Relaxed surfaces of Fe5Pd7 (C2/m)

Miller indices refer to the conventional cell with roughly a = 13.7 Å, b = 2.8 Å, c = 9.2 Å, beta = 103.8°. A slab's termination, or an adsorbate's site, needn't be the most stable one. Unless it was free, the lattice is the bulk crystal's, which may come from another functional.

A (31-3) slab (30 Fe and 42 Pd atoms, net moment 109.1 μB), relaxed in r2SCAN:
72
Lattice="7.943 0 0 1.554 10.6805 0 0 0 24.3322" pbc="T T F"
Pd 7.9 0.025 7.132
Pd 7.449 2.717 7.097
Pd 2.296 2.442 7.219
Pd 5.092 5.462 7.21
Pd 2.083 8.059 7.245
Pd 6.538 10.248 7.245
Fe 4.013 10.471 7.189
Pd 2.287 5.235 7.268
Fe 7.65 5.221 7.346
Fe 4.681 8.031 7.308
Fe 4.827 2.622 7.448
Fe 7.18 7.745 7.398
Fe 0.989 1.226 9.094
Pd 6.346 1.243 9.089
Fe 3.552 3.881 9.13
Pd 3.564 1.009 9.174
Pd 0.959 3.836 9.241
Pd 6.184 3.965 9.158
Pd 8.7 6.571 9.193
Pd 3.51 6.795 9.215
Pd 8.336 9.259 9.173
Fe 3.075 9.419 9.18
Fe 6.077 6.559 9.283
Fe 5.601 9.099 9.299
Fe 0.04 0.035 11.123
Fe 7.522 2.536 11.065
Pd 4.926 2.551 11.119
Pd 4.683 5.257 11.109
Pd 2.152 2.304 11.179
Fe 2.101 5.158 11.175
Pd 7.465 5.18 11.245
Pd 7.169 7.873 11.212
Pd 1.997 8.11 11.188
Pd 6.832 10.558 11.167
Fe 4.566 7.875 11.304
Fe 4.132 10.393 11.267
Fe 6.073 3.853 13.029
Fe 6.507 1.335 13.065
Pd 0.699 3.618 13.144
Pd 3.47 3.855 13.12
Pd 3.174 6.548 13.087
Fe 1.102 1.013 13.209
Pd 3.807 1.17 13.165
Pd 5.956 6.472 13.223
Fe 8.538 6.57 13.157
Pd 5.713 9.177 13.214
Pd 8.487 9.425 13.153
Fe 3.117 9.193 13.267
Fe 5.038 2.629 15.033
Fe 4.562 5.169 15.049
Pd 7.129 4.934 15.118
Pd 1.939 5.158 15.139
Pd 1.737 7.893 15.091
Pd 5.521 0.039 15.158
Fe 7.564 2.309 15.152
Pd 2.303 2.47 15.159
Pd 4.455 7.763 15.174
Fe 7.087 7.848 15.202
Fe 1.707 10.502 15.238
Pd 4.293 10.486 15.243
Fe 3.459 3.984 16.934
Fe 5.812 9.106 16.885
Fe 5.958 3.698 17.024
Fe 2.989 6.508 16.987
Fe 6.626 1.257 17.143
Pd 4.101 1.481 17.088
Pd 0.613 3.669 17.087
Pd 5.547 6.266 17.122
Pd 8.352 6.493 17.064
Pd 8.343 9.286 17.113
Pd 1.185 1.023 17.2
Pd 3.19 9.011 17.236

A (30-1) slab (25 Fe and 35 Pd atoms, net moment 90.4 μB), relaxed in r2SCAN with the first 12 atoms held:
60
Lattice="2.7858 0 0 0 27.5326 0 0 0 23.3577" pbc="T T F"
Pd 0 0.941 11.517
Fe 0 19.054 11.546
Fe 1.393 3.173 11.647
Pd 1.393 7.504 11.6
Pd 0 9.849 11.613
Pd 1.393 12.176 11.679
Pd 0 14.503 11.744
Fe 1.393 21.179 11.711
Fe 1.393 25.942 11.679
Fe 0 5.298 11.811
Pd 1.393 16.848 11.758
Pd 0 23.411 11.841
Pd 0 20.219 7.13
Pd 0 1.701 7.248
Pd 1.393 26.827 7.166
Pd 1.393 8.842 7.263
Fe 0 11.072 7.275
Pd 1.393 4.06 7.406
Pd 0 6.478 7.437
Pd 0 15.392 7.413
Fe 1.393 17.883 7.36
Fe 1.393 22.492 7.426
Fe 0 24.659 7.437
Fe 1.393 13.162 7.469
Fe 1.393 1.21 9.327
Pd 1.393 10.616 9.34
Fe 0 8.121 9.424
Pd 0 17.21 9.424
Pd 1.393 19.547 9.427
Fe 0 3.331 9.483
Fe 0 12.871 9.514
Pd 0 21.861 9.534
Pd 1.393 24.186 9.537
Pd 0 26.544 9.55
Fe 1.393 15.009 9.579
Pd 1.393 5.584 9.675
Pd 1.393 18.768 13.683
Pd 1.393 0.166 13.82
Pd 0 2.491 13.824
Fe 1.393 9.343 13.779
Fe 0 11.481 13.844
Pd 0 25.34 13.808
Pd 1.393 4.805 13.931
Pd 0 7.142 13.934
Fe 0 16.231 13.934
Fe 0 21.021 13.875
Pd 1.393 13.736 14.018
Fe 1.393 23.142 14.03
Fe 1.393 1.86 15.932
Pd 0 8.96 15.945
Fe 1.393 11.19 15.889
Pd 0 17.874 15.921
Fe 0 27.226 15.921
Fe 1.393 6.469 15.998
Pd 1.393 20.292 15.952
Fe 0 13.28 16.083
Pd 1.393 15.51 16.094
Pd 0 22.651 16.11
Pd 0 4.133 16.228
Pd 1.393 25.058 16.191

A (40-1) slab (20 Fe and 28 Pd atoms, net moment 72.3 μB), relaxed in r2SCAN with the first 18 atoms held:
48
Lattice="2.7858 0 0 1.3929 17.9588 0 0 0 27.2307" pbc="T T F"
Fe 1.393 1.737 11.203
Pd 1.393 17.532 11.682
Pd 2.786 15.203 11.954
Pd 1.393 12.885 12.173
Pd 2.786 10.568 12.391
Pd 1.393 8.239 12.663
Fe 2.786 6.075 13.142
Fe 1.393 3.945 13.238
Pd 2.786 1.714 13.381
Fe 2.786 17.18 13.85
Pd 1.393 14.688 14.319
Fe 2.786 12.457 14.462
Fe 1.393 10.327 14.558
Pd 2.786 8.163 15.037
Pd 1.393 5.834 15.309
Pd 2.786 3.517 15.528
Pd 1.393 1.199 15.746
Pd 1.393 16.829 16.018
Fe 1.393 17.643 7.262
Pd 2.786 15.386 7.619
Fe 2.786 11.128 7.919
Fe 1.393 13.204 7.897
Pd 1.393 8.959 8.192
Pd 2.786 6.664 8.647
Pd 1.393 4.283 8.928
Pd 2.786 1.961 8.961
Pd 2.786 17.6 9.342
Fe 1.393 15.405 9.78
Fe 2.786 13.263 9.948
Pd 1.393 11.013 10.029
Fe 2.786 8.562 10.432
Pd 1.393 6.108 10.98
Fe 2.786 3.863 11.078
Fe 2.786 14.678 16.524
Fe 1.393 12.552 16.637
Pd 2.786 10.299 16.714
Fe 1.393 7.83 17.262
Fe 1.393 3.103 17.729
Pd 2.786 5.365 17.667
Fe 2.786 0.914 17.912
Pd 2.786 16.745 18.449
Pd 1.393 14.394 18.654
Pd 2.786 12.077 18.792
Pd 1.393 9.721 19.047
Pd 2.786 7.436 19.498
Fe 2.786 3.213 19.728
Fe 1.393 5.282 19.774
Pd 1.393 1.108 20.047

A (100) slab (10 Fe and 14 Pd atoms, net moment 36.3 μB), relaxed in r2SCAN with the first 8 atoms held:
24
Lattice="2.7858 0 0 0 9.2221 0 0 0 26.3" pbc="T T F"
Fe 1.393 5.893 11.385
Pd 0 1.255 11.526
Pd 0 3.867 12.329
Pd 1.393 8.406 12.627
Fe 1.393 1.716 13.673
Pd 0 6.327 13.673
Pd 1.393 4.248 14.72
Pd 0 8.787 15.017
Fe 0 9.056 7.338
Pd 1.393 4.622 7.372
Pd 0 2.417 8.025
Pd 1.393 7.103 8.401
Pd 1.393 0.471 9.336
Fe 0 5.056 9.453
Fe 1.393 3.08 10.204
Fe 0 7.808 10.499
Pd 0 2.196 15.837
Fe 1.393 6.716 15.945
Fe 0 4.709 16.855
Fe 1.393 0.387 17.033
Fe 0 7.675 17.859
Pd 1.393 2.918 18.163
Pd 1.393 5.726 18.725
Pd 0 0.675 19.133

A (111) slab (25 Fe and 35 Pd atoms, net moment 90 μB), relaxed in r2SCAN:
60
Lattice="6.8971 0 0 -1.7319 9.4767 0 0 0 27.0962" pbc="T T F"
Fe 3.941 3.85 7.363
Pd 2.922 1.435 7.648
Fe 2.293 6.16 7.846
Pd 0.553 8.226 8.015
Pd 1.545 3.725 8.108
Pd -0.304 5.676 8.373
Fe 0.545 0.966 8.612
Pd 4.755 7.77 8.734
Pd 5.835 3.078 8.752
Pd 4.999 0.531 9.122
Fe 4.069 5.271 9.263
Fe 3.389 2.835 9.722
Fe 2.356 7.677 9.709
Pd 2.473 0.403 10.18
Fe 1.671 5.23 10.205
Pd -0.096 7.293 10.544
Pd 0.996 2.684 10.652
Fe 5.145 9.467 10.875
Pd 6.022 4.72 10.97
Pd 4.157 6.805 11.344
Pd 5.253 2.151 11.36
Fe 3.473 4.299 11.801
Pd 2.751 9.083 11.836
Fe 2.856 1.886 12.281
Fe 1.75 6.699 12.272
Pd 0.125 8.962 12.699
Fe 1.124 4.274 12.752
Pd -0.661 6.38 13.118
Pd 0.442 1.763 13.2
Pd 5.469 3.817 13.548
Fe 4.603 8.555 13.548
Pd 3.598 5.87 13.897
Pd 4.701 1.253 13.978
Fe 2.916 3.359 14.345
Pd 2.183 8.148 14.398
Fe 2.29 0.934 14.824
Fe 1.184 5.747 14.815
Fe 0.567 3.334 15.295
Pd -0.443 8.027 15.26
Pd 5.684 5.482 15.736
Pd -0.117 0.828 15.752
Pd 4.915 2.913 16.127
Fe 4.06 7.643 16.221
Pd 3.044 4.949 16.444
Pd 4.136 0.34 16.552
Fe 2.369 2.404 16.891
Pd 1.567 7.23 16.916
Fe 0.651 4.799 17.374
Fe -0.048 9.434 17.387
Fe -0.029 2.362 17.834
Pd -0.959 7.102 17.974
Pd 5.102 4.555 18.344
Pd 4.45 9.34 18.362
Fe 3.495 6.667 18.484
Pd 4.344 1.957 18.723
Pd 2.495 3.909 18.988
Pd 1.755 8.884 19.081
Fe 1.747 1.473 19.25
Pd 1.118 6.198 19.448
Fe 0.099 3.783 19.734

A (31-1) slab (25 Fe and 35 Pd atoms, net moment 91.2 μB), relaxed in r2SCAN:
60
Lattice="7.943 0 0 -3.4579 8.9917 0 0 0 26.2047" pbc="T T F"
Pd 1.118 6.266 7.329
Pd -1.818 6.178 7.351
Fe 3.617 6.206 7.378
Pd 3.341 8.543 8.367
Pd 0.558 8.783 8.37
Fe 5.001 4.133 8.535
Pd -0.157 4.186 8.453
Fe 2.477 4.308 8.555
Fe -2.061 8.592 8.605
Pd 6.381 2.08 9.392
Pd 1.279 2.143 9.504
Fe 3.829 2.09 9.481
Pd 4.653 6.463 9.631
Fe 2.075 6.617 9.598
Pd -0.483 6.632 9.652
Pd 2.662 0.12 10.746
Fe -3.424 8.978 10.681
Fe 3.532 4.349 10.77
Pd -1.698 4.48 10.781
Fe 0.981 4.598 10.762
Pd 1.931 8.916 10.771
Pd 4.952 2.355 11.845
Fe 2.359 2.4 11.887
Pd -0.204 2.499 11.899
Pd 3.198 6.769 11.933
Fe 0.64 6.908 11.948
Pd -1.927 6.926 12.015
Pd 1.113 0.401 13.031
Fe 6.477 0.299 13.102
Fe 2.026 4.691 13.077
Pd 4.748 4.795 13.102
Fe -0.472 4.9 13.128
Pd 3.899 0.198 13.173
Pd 3.481 2.664 14.19
Fe 0.914 2.683 14.257
Pd 6.299 2.821 14.271
Pd 1.758 7.092 14.305
Fe -0.805 7.191 14.318
Pd 4.545 7.236 14.36
Pd 7.566 0.675 15.434
Fe 0.573 4.993 15.443
Pd 3.252 5.11 15.424
Fe -1.978 5.242 15.435
Pd 2.35 0.479 15.459
Fe 4.978 0.612 15.523
Fe -0.521 2.974 16.606
Pd 2.037 2.958 16.553
Pd 4.844 3.127 16.574
Pd 0.275 7.448 16.701
Fe -2.275 7.501 16.724
Pd 3.116 7.51 16.813
Fe 3.615 0.999 17.6
Fe -0.923 5.283 17.65
Fe 4.496 5.457 17.67
Pd 0.996 0.807 17.834
Pd 6.156 1.048 17.838
Pd 1.711 5.405 17.751
Fe 5.88 3.385 18.826
Pd 0.436 3.325 18.875
Pd 3.372 3.413 18.854

A (10-1) slab (15 Fe and 21 Pd atoms, net moment 54.4 μB), relaxed in r2SCAN with the first 16 atoms held:
36
Lattice="2.7858 0 0 0 14.2922 0 0 0 27.0803" pbc="T T F"
Pd 1.393 12.516 11.324
Fe 1.393 5.229 11.356
Pd 1.393 2.1 11.454
Pd 1.393 8.945 11.509
Pd 0 0.069 12.771
Pd 0 6.914 12.825
Fe 0 3.785 12.924
Pd 0 10.79 12.956
Fe 1.393 12.664 14.139
Pd 1.393 1.868 14.248
Fe 1.393 9.014 14.248
Fe 1.393 5.364 14.356
Pd 0 7.238 15.539
Fe 0 14.244 15.571
Pd 0 3.667 15.725
Pd 0 11.114 15.67
Fe 0 10.721 7.772
Pd 1.393 5.219 8.622
Pd 1.393 12.76 8.596
Pd 1.393 1.71 8.693
Fe 1.393 8.975 8.861
Fe 0 3.597 9.91
Pd 0 7.121 9.989
Fe 0 10.741 10.091
Fe 0 0.121 10.155
Pd 1.393 1.647 17.036
Pd 1.393 5.507 17.118
Pd 1.393 9.047 17.123
Fe 1.393 12.813 17.196
Fe 0 3.664 18.374
Fe 0 7.241 18.375
Pd 0 10.995 18.454
Fe 0 0.182 18.59
Pd 1.393 2.03 19.812
Pd 1.393 5.416 19.802
Pd 1.393 12.864 19.885

A (201) slab (15 Fe and 21 Pd atoms, net moment 54.2 μB), relaxed in r2SCAN with the first 14 atoms held:
36
Lattice="2.7858 0 0 -1.3929 12.7408 0 0 0 27.9795" pbc="T T F"
Pd 1.393 6.42 11.381
Fe 1.393 3.643 11.869
Fe 1.393 0.681 12.366
Pd 0 10.628 12.589
Fe 0 7.917 12.988
Pd 0 5.207 13.388
Fe 0 2.413 13.61
Fe 1.393 12.192 14.107
Pd 1.393 9.415 14.595
Pd 1.393 6.76 15.245
Pd 1.393 3.959 15.353
Pd 1.393 1.158 15.46
Pd 0 11.243 16.11
Fe 0 8.466 16.598
Fe 1.393 11.355 7.421
Pd 1.393 5.988 7.758
Fe 1.393 8.64 7.776
Fe 1.393 2.935 8.451
Pd 1.393 0.433 8.551
Fe 0 10.293 9.024
Fe 0 7.367 9.397
Pd 0 4.64 9.758
Pd 0 1.931 10.504
Pd 1.393 11.908 10.608
Pd 1.393 9.048 10.832
Fe 0 5.505 17.087
Pd 0 2.725 17.339
Fe 0 0.039 17.762
Pd 1.393 9.979 18.09
Fe 1.393 7.272 18.376
Fe 1.393 4.285 18.879
Pd 1.393 1.552 19.378
Pd 0 11.65 19.698
Pd 0 8.741 20.034
Pd 0 6.032 20.145
Pd 0 3.42 20.834
